Relaxed structures: Fd-3m SrPd2(111) on P-6m2 WC(11-20)

1 cell of SrPd2(111) on 2 of WC(11-20), with [1-10] along [0001]; the film is strained by +4.9% and +2.3% in the plane and −2.9% along its normal. The learned potential PET-MAD placed the film on the substrate, for up to three pairs of terminations. DFT then relaxed up to 6 Å on each side of the interface, with the rest of the substrate held and the rest of the film rigid, and the same atoms of each slab alone.

The interface (16 C, 12 Pd, 6 Sr and 16 W atoms), relaxed in r2SCAN+rVV10:
50
Lattice="-5.6658 0 0 -2.8329 -5.0315 0 0 0 38.4" pbc="T T F"
C -7.081 -4.07 7.408
C -4.248 -4.07 7.408
W -5.666 -2.609 7.375
W -2.833 -2.609 7.375
W -5.665 -5.025 8.672
W -2.832 -5.025 8.672
C -4.25 -1.667 8.704
C -1.417 -1.667 8.704
C -7.084 -4.196 10.173
C -4.251 -4.196 10.173
W -5.666 -2.506 10.173
W -2.833 -2.506 10.173
C -4.252 -1.681 11.622
C -1.419 -1.681 11.622
W -5.665 0 11.618
W -2.832 0 11.618
C -7.083 -4.189 13.065
C -4.25 -4.187 13.068
W -5.667 -2.513 13.079
W -2.833 -2.514 13.079
W -5.665 -5.023 14.514
W -2.833 -5.023 14.515
C -4.249 -1.673 14.525
C -1.417 -1.672 14.526
C -7.082 -4.19 15.939
C -4.25 -4.178 15.997
W -5.671 -2.496 16.002
W -2.827 -2.498 16.005
C -4.249 -1.464 17.223
C -1.417 -1.563 17.334
W -2.819 -0.016 17.381
W -0.015 -0.019 17.379
Pd -7.08 -3.152 18.635
Sr -4.246 -2.483 19.479
Pd -5.673 -4.846 20.464
Pd -2.813 -4.845 20.476
Pd -1.412 -2.131 21.003
Sr -4.248 -1.98 22.591
Pd -1.414 -0.245 22.929
Sr -7.081 -3.733 23.452
Pd -4.253 -3.632 25.16
Pd -5.669 -1.113 25.161
Pd -2.838 -1.117 25.16
Sr -7.087 -3.627 26.841
Pd -4.249 -1.969 27.354
Sr -1.421 -0.306 27.784
Pd -5.679 -2.83 29.534
Pd -2.817 -2.827 29.536
Pd -4.247 -0.275 29.52
Sr -1.412 -0.302 31.08

The strained slab of Fd-3m SrPd2(111) alone (12 Pd and 6 Sr atoms), relaxed in r2SCAN+rVV10:
18
Lattice="-5.6658 0 0 -2.8329 -5.0315 0 0 0 25.6" pbc="T T F"
Pd -7.067 -3.543 6.603
Sr -4.24 -1.858 6.854
Pd -5.636 -4.425 8.677
Pd -2.845 -4.422 8.677
Pd -1.41 -1.864 8.681
Sr -4.245 -1.896 10.306
Pd -1.412 -0.235 10.865
Sr -7.076 -3.601 11.328
Pd -4.242 -3.606 13.04
Pd -5.658 -1.086 13.04
Pd -2.827 -1.09 13.039
Sr -7.076 -3.601 14.72
Pd -4.239 -1.942 15.233
Sr -1.41 -0.279 15.663
Pd -5.668 -2.803 17.413
Pd -2.806 -2.8 17.415
Pd -4.237 -0.249 17.399
Sr -1.401 -0.275 18.959

The interface (16 C, 12 Pd, 6 Sr and 16 W atoms), relaxed in r2SCAN+rVV10:
50
Lattice="-5.6658 0 0 -2.8329 -5.0315 0 0 0 38.4" pbc="T T F"
C -7.081 -4.07 7.45
C -4.248 -4.07 7.45
W -5.666 -2.609 7.417
W -2.833 -2.609 7.417
W -5.665 -5.025 8.714
W -2.832 -5.025 8.714
C -4.25 -1.667 8.745
C -1.417 -1.667 8.745
C -7.084 -4.196 10.215
C -4.251 -4.196 10.215
W -5.666 -2.506 10.215
W -2.833 -2.506 10.215
C -4.252 -1.681 11.664
C -1.419 -1.681 11.664
W -5.665 0 11.66
W -2.832 0 11.66
C -7.082 -4.189 13.109
C -4.249 -4.189 13.109
W -5.666 -2.515 13.114
W -2.833 -2.515 13.114
W -5.665 -5.024 14.564
W -2.832 -5.024 14.558
C -4.245 -1.673 14.557
C -1.421 -1.673 14.557
C -7.082 -4.18 16.034
C -4.25 -4.181 16.033
W -5.666 -2.512 16.015
W -2.833 -2.508 16.032
C -4.27 -1.539 17.297
C -1.392 -1.54 17.298
W -2.833 -0.097 17.437
W -5.664 -0.009 17.447
Sr -5.66 -2.609 19.263
Pd -4.232 -0.028 19.923
Pd -1.421 -0.028 19.928
Pd -2.828 -2.541 20.351
Sr -5.657 -2.304 22.218
Pd -2.824 -0.612 22.383
Sr -2.824 -4.022 22.926
Pd -5.661 -3.981 24.66
Pd -4.246 -1.465 24.66
Pd -1.411 -1.461 24.661
Sr -2.827 -3.976 26.344
Pd -5.658 -2.315 26.822
Sr -2.828 -0.652 27.368
Pd -7.059 -3.158 28.981
Pd -4.255 -3.159 28.985
Pd -5.657 -0.67 28.977
Sr -2.821 -0.668 30.806
Pd -2.82 -4.03 31.055

The strained slab of Fd-3m SrPd2(111) alone (12 Pd and 6 Sr atoms), relaxed in r2SCAN+rVV10:
18
Lattice="-5.6658 0 0 -2.8329 -5.0315 0 0 0 25.6" pbc="T T F"
Sr -5.656 -2.202 6.622
Pd -7.076 -4.711 8.179
Pd -4.229 -4.708 8.173
Pd -2.822 -2.214 8.19
Sr -5.653 -2.198 9.931
Pd -2.818 -0.533 10.357
Sr -2.818 -3.904 10.876
Pd -5.649 -3.902 12.563
Pd -4.233 -1.386 12.562
Pd -1.399 -1.382 12.563
Sr -2.814 -3.897 14.246
Pd -5.646 -2.236 14.724
Sr -2.815 -0.573 15.27
Pd -7.047 -3.079 16.884
Pd -4.243 -3.08 16.887
Pd -5.645 -0.591 16.879
Sr -2.809 -0.589 18.709
Pd -2.808 -3.951 18.957
